Relaxed crystal structures

P4O6 (Cmcm), relaxed in r2SCAN+D4:
{"group": "Cmcm", "cell": {"a": 8.25, "b": 10.53, "c": 7.577}, "sites": [["P", "8f", 0, 0.2418, 0.0553], ["P", "8g", 0.1794, 0.0432, 0.25], ["O", "4c", 0, 0.3104, 0.25], ["O", "4c", 0, 0.973, 0.25], ["O", "16h", 0.1529, 0.142, 0.0834]]}

P4O8 (C2/c), relaxed in r2SCAN+D4:
{"group": "C2/c", "cell": {"a": 9.593, "b": 10.115, "c": 6.692, "beta": 97.65}, "sites": [["P", "8f", 0.1433, 0.3858, 0.3271], ["P", "8f", 0.9625, 0.1824, 0.4576], ["O", "8f", 0.2607, 0.4722, 0.3929], ["O", "4e", 0, 0.4647, 0.25], ["O", "4e", 0, 0.1152, 0.25], ["O", "8f", 0.0965, 0.2922, 0.4955], ["O", "8f", 0.1603, 0.2903, 0.1454]]}

P4O8 (C2/c), relaxed in r2SCAN:
{"group": "C2/c", "cell": {"a": 9.704, "b": 10.199, "c": 7.06, "beta": 97.71}, "sites": [["P", "8f", 0.1419, 0.384, 0.3233], ["P", "8f", 0.963, 0.1824, 0.4468], ["O", "8f", 0.2581, 0.4697, 0.3859], ["O", "4e", 0, 0.462, 0.25], ["O", "4e", 0, 0.1154, 0.25], ["O", "8f", 0.0955, 0.2908, 0.4827], ["O", "8f", 0.1589, 0.2893, 0.1507]]}

P4O9 (R-3), relaxed in r2SCAN+D4:
{"group": "R-3", "cell": {"a": 9.705, "c": 12.594}, "sites": [["P", "6c", 0, 0, 0.3462], ["P", "18f", 0.0684, 0.1911, 0.1552], ["O", "18f", 0.0631, 0.171, 0.2791], ["O", "18f", 0.1195, 0.3467, 0.1119], ["O", "18f", 0.1687, 0.1088, 0.1175]]}

H3PO (R3m), relaxed in r2SCAN+D4:
{"group": "R3m", "cell": {"a": 6.071, "c": 4.468}, "sites": [["P", "3a", 0, 0, 0], ["O", "3a", 0, 0, 0.3361], ["H", "9b", 0.8787, 0.1213, 0.8674]]}

P4O9 (R3m), relaxed in r2SCAN+D4:
{"group": "R3m", "cell": {"a": 9.863, "c": 11.185}, "sites": [["P", "3a", 0, 0, 0.3414], ["P", "9b", 0.0949, 0.1898, 0.1264], ["O", "9b", 0.0851, 0.1702, 0.2658], ["O", "9b", 0.1734, 0.3468, 0.079], ["O", "9b", 0.1686, 0.0843, 0.084]]}

(POCl3)(P4O9) (Cm), relaxed in r2SCAN+D4:
{"group": "Cm", "cell": {"a": 9.552, "b": 9.865, "c": 6.858, "beta": 99.81}, "sites": [["P", "2a", 0, 0, 0], ["P", "2a", 0.8088, 0, 0.6207], ["P", "4b", 0.7295, 0.1417, 0.9415], ["P", "2a", 0.291, 0, 0.4875], ["O", "2a", 0.9617, 0, 0.7503], ["O", "4b", 0.8901, 0.1275, 0.038], ["O", "2a", 0.7963, 0, 0.4083], ["O", "4b", 0.6533, 0.2596, 0.9907], ["O", "2a", 0.6608, 0, 0.9896], ["O", "4b", 0.7327, 0.1265, 0.7084], ["O", "2a", 0.1387, 0, 0.4137], ["Cl", "2a", 0.3383, 0, 0.7835], ["Cl", "4b", 0.3968, 0.159, 0.4062]]}

POCl3 (Pnma), relaxed in r2SCAN+D4:
{"group": "Pnma", "cell": {"a": 9.069, "b": 9.235, "c": 5.773}, "sites": [["P", "4c", 0.3133, 0.25, 0.6377], ["O", "4c", 0.1689, 0.25, 0.5259], ["Cl", "4c", 0.4813, 0.25, 0.415], ["Cl", "8d", 0.3483, 0.0785, 0.8403]]}

(POBr3)(P4O9) (Cm), relaxed in r2SCAN+D4:
{"group": "Cm", "cell": {"a": 9.523, "b": 10.183, "c": 6.856, "beta": 94.92}, "sites": [["P", "2a", 0, 0, 0], ["P", "2a", 0.8173, 0, 0.6376], ["P", "4b", 0.7322, 0.1375, 0.9641], ["P", "2a", 0.3134, 0, 0.4844], ["O", "2a", 0.9677, 0, 0.7541], ["O", "4b", 0.891, 0.1236, 0.0456], ["O", "2a", 0.8099, 0, 0.4267], ["O", "4b", 0.6558, 0.2517, 1.0206], ["O", "2a", 0.6639, 0, 1.0196], ["O", "4b", 0.7398, 0.1224, 0.7314], ["O", "2a", 0.1648, 0, 0.4107], ["Br", "2a", 0.3437, 0, 0.8047], ["Br", "4b", 0.4333, 0.1683, 0.3958]]}

(POCl3)(P4O9) (R3), relaxed in r2SCAN+D4:
{"group": "R3", "cell": {"a": 7.462, "c": 20.921}, "sites": [["P", "3a", 0, 0, 0.0818], ["P", "9b", 0.2251, 0.2099, 0.9712], ["P", "3a", 0, 0, 0.5118], ["O", "3a", 0, 0, 0.1503], ["O", "9b", 0.4132, 0.3862, 0.9493], ["O", "9b", 0.1997, 0.184, 0.0473], ["O", "9b", 0.1854, -0.0136, 0.9498], ["Cl", "9b", 0.0976, 0.2797, 0.465]]}

P4O10 (I-43m), relaxed in r2SCAN+D4:
{"group": "I-43m", "cell": {"a": 7.744}, "sites": [["P", "8c", 0.128, 0.128, 0.128], ["O", "8c", 0.2352, 0.2352, 0.2352], ["O", "12e", 0.2276, 0, 0]]}

(POCl3)(P4O9) (R3m), relaxed in r2SCAN+D4:
{"group": "R3m", "cell": {"a": 9.564, "c": 11.983}, "sites": [["P", "3a", 0, 0, 0], ["P", "3a", 0, 0, 0.412], ["P", "9b", 0.0979, 0.9021, 0.7981], ["O", "3a", 0, 0, 0.2907], ["O", "9b", 0.0881, 0.9119, 0.9281], ["O", "9b", 0.1783, 0.8217, 0.752], ["O", "9b", 0.2464, 0.7536, 0.4256], ["Cl", "9b", 0.2234, 0.7766, 0.148]]}

(PCl3)(P4O9) (R3m), relaxed in r2SCAN+D4:
{"group": "R3m", "cell": {"a": 9.691, "c": 11.746}, "sites": [["P", "3a", 0, 0, 0], ["P", "3a", 0, 0, 0.3892], ["P", "9b", 0.0965, 0.9035, 0.7949], ["O", "9b", 0.0867, 0.9133, 0.9277], ["O", "9b", 0.1765, 0.8235, 0.7499], ["O", "9b", 0.2475, 0.7525, 0.4216], ["Cl", "9b", 0.2247, 0.7753, 0.1369]]}

(PCl3)(P4O9) (Cm), relaxed in r2SCAN+D4:
{"group": "Cm", "cell": {"a": 9.881, "b": 9.423, "c": 6.777, "beta": 91.59}, "sites": [["P", "2a", 0, 0, 0], ["P", "2a", 0.1093, 0, 0.4029], ["P", "2a", 0.5284, 0, 0.6757], ["P", "4b", 0.3614, 0.3509, 0.2901], ["O", "2a", 0.0312, 0, 0.7936], ["O", "2a", 0.1212, 0, 0.1547], ["O", "2a", 0.7858, 0, 0.3249], ["O", "4b", 0.2788, 0.2276, 0.3241], ["O", "4b", 0.4097, 0.3676, 0.0671], ["O", "4b", 0.4967, 0.3659, 0.4152], ["Cl", "2a", 0.3827, 0, 0.8858], ["Cl", "4b", 0.1469, 0.3329, 0.7742]]}

(PCl3)(P4O9) (Cm), relaxed in r2SCAN:
{"group": "Cm", "cell": {"a": 10.038, "b": 9.619, "c": 6.902, "beta": 91.45}, "sites": [["P", "2a", 0, 0, 0], ["P", "2a", 0.1066, 0, 0.3956], ["P", "2a", 0.5283, 0, 0.6736], ["P", "4b", 0.3629, 0.3537, 0.2856], ["O", "2a", 0.0315, 0, 0.7974], ["O", "2a", 0.1193, 0, 0.1526], ["O", "2a", 0.7888, 0, 0.32], ["O", "4b", 0.2815, 0.2329, 0.3191], ["O", "4b", 0.4111, 0.3703, 0.0666], ["O", "4b", 0.4962, 0.3686, 0.4087], ["Cl", "2a", 0.3836, 0, 0.8787], ["Cl", "4b", 0.1443, 0.3359, 0.7705]]}

(PCl3)(P4O9) (R3), relaxed in r2SCAN+D4:
{"group": "R3", "cell": {"a": 7.39, "c": 21.061}, "sites": [["P", "3a", 0, 0, 0.087], ["P", "9b", 0.2237, 0.2156, 0.9733], ["P", "3a", 0, 0, 0.518], ["O", "9b", 0.4087, 0.3953, 0.9492], ["O", "9b", 0.2015, 0.1916, 0.0482], ["O", "9b", 0.1907, 0.9927, 0.9519], ["Cl", "9b", 0.0846, 0.2794, 0.4709]]}
